Relaxed structures: AuZn3 with Pb on 2 of 24 Zn sites

The cell and atoms relaxed within their starting symmetry. The learned potential PET-MAD chose the sites of any additives.

The crystal (Au8Pb2Zn22), relaxed in r2SCAN:
{"group": "Ama2", "cell": {"a": 7.968, "b": 11.033, "c": 11.909}, "sites": [["Au", "4a", 0, 0, 0.4693], ["Au", "4b", 0.25, 0.1333, 0.1323], ["Au", "4b", 0.25, 0.2488, 0.7609], ["Au", "4b", 0.25, 0.3836, 0.4241], ["Pb", "4b", 0.25, 0.4884, 0.1959], ["Zn", "4b", 0.25, 0.1589, 0.4954], ["Zn", "4b", 0.25, 0.3215, 0.9727], ["Zn", "4b", 0.25, 0.4914, 0.8155], ["Zn", "8c", 0.0093, 0.313, 0.1227], ["Zn", "8c", 0.0624, 0.1992, 0.323], ["Zn", "8c", 0.0847, 0.1034, 0.9222], ["Zn", "8c", 0.089, 0.4076, 0.6241]]}
